Relaxed point defects in Ca2PtTiSi2O10 (Pc)

Each is one defect in a periodic cell, named by the atoms that it adds and removes. Nearby atoms may have rearranged, and its site needn't be the most stable one. Unless it was free, the lattice is the bulk crystal's, which may come from another functional.

One O vacancy (Ca12O59Pt6Si12Ti6), relaxed in r2SCAN:
95
Lattice="6.5839 -8.7518 0.0093 2.9434 8.7518 -6.4415 -2.9434 17.5036 6.4415" pbc="T T T"
Pt 9.47 0.022 -6.37
Ti 6.192 4.382 -6.385
O 5.428 3.761 -4.85
Si 5.497 7.151 -4.827
O 8.672 -0.72 -4.743
Si 8.741 2.762 -4.724
O 4.453 6.222 -3.975
O 7.666 1.909 -3.789
O 2.923 3.762 -3.763
O 6.246 8.188 -3.798
O 2.954 12.569 -3.781
O 6.088 -0.578 -3.632
Ti 4.741 4.41 -3.172
Ti 4.726 13.184 -3.177
Pt 7.929 0.03 -2.962
O 6.564 4.955 -2.621
O 5.108 2.539 -2.464
O 3.242 9.306 -2.523
O 5.05 11.29 -2.45
O 1.832 15.653 -2.466
O 1.811 6.894 -2.398
Ca 4.082 -1.47 -1.708
Ca 0.833 2.926 -1.743
Si 4.048 1.604 -1.645
O 4.003 4.993 -1.615
Si 0.745 5.937 -1.612
Si 4.028 10.373 -1.562
Ca 0.737 11.655 -1.607
O 4.056 13.777 -1.594
Si 0.747 14.743 -1.628
O 0.757 18.315 -1.649
Ca 3.965 7.287 -1.462
Ca 7.257 11.715 -1.531
Ca 3.971 16.064 -1.508
O 6.259 -1.875 -0.803
O 6.252 6.915 -0.794
O 6.201 15.686 -0.753
O 2.941 20.075 -0.795
O 4.84 0.539 -0.693
O 3.011 2.498 -0.748
O 2.954 11.292 -0.743
O 1.486 4.918 -0.583
O 1.515 13.726 -0.605
O 1.471 22.519 -0.569
O 4.769 9.357 -0.504
O 4.665 18.133 -0.462
Pt 0.145 8.766 -0.247
Pt 0.035 17.505 -0.005
Ti 3.286 4.318 0.053
Ti 3.285 13.117 0.063
O 1.983 8.157 0.418
O 5.126 3.77 0.539
O 1.901 16.909 0.538
O 1.807 -0.552 0.592
O 0.411 10.632 0.585
O 5.132 12.524 0.559
O 5.013 -5.009 0.677
O 3.601 -2.528 0.765
O 3.635 6.172 0.781
O 3.613 14.962 0.83
O 0.376 19.347 0.799
O 0.292 1.828 0.9
O -0.602 8.021 1.54
Si -0.682 11.471 1.504
Ca 5.856 -2.892 1.564
O 2.588 3.75 1.63
Si 2.57 7.13 1.576
O 2.609 12.492 1.621
Ca -0.748 14.531 1.64
O -0.715 16.685 1.612
Ca 2.602 18.978 1.587
Si -0.729 20.262 1.605
Ca -0.733 23.37 1.641
Ca 2.524 1.478 1.675
Ca 2.52 10.204 1.651
Si 2.55 15.891 1.664
O 4.816 1.802 2.327
O 1.499 6.206 2.396
O 4.748 10.59 2.414
O 1.481 14.937 2.453
O 0.084 12.452 2.56
O 3.238 8.158 2.671
Pt -1.418 8.756 3.164
Pt 5.091 8.752 3.228
Ti 1.805 13.115 3.271
O 0.436 9.348 3.742
O 0.355 18.099 3.741
O 3.617 5.007 3.815
O 3.636 13.708 3.783
O 2.16 11.302 4.025
O -1.132 15.682 4.029
Si 1.076 10.392 4.847
O 1.088 13.738 4.825
Si 4.351 6.027 4.858
O 4.326 9.552 4.86
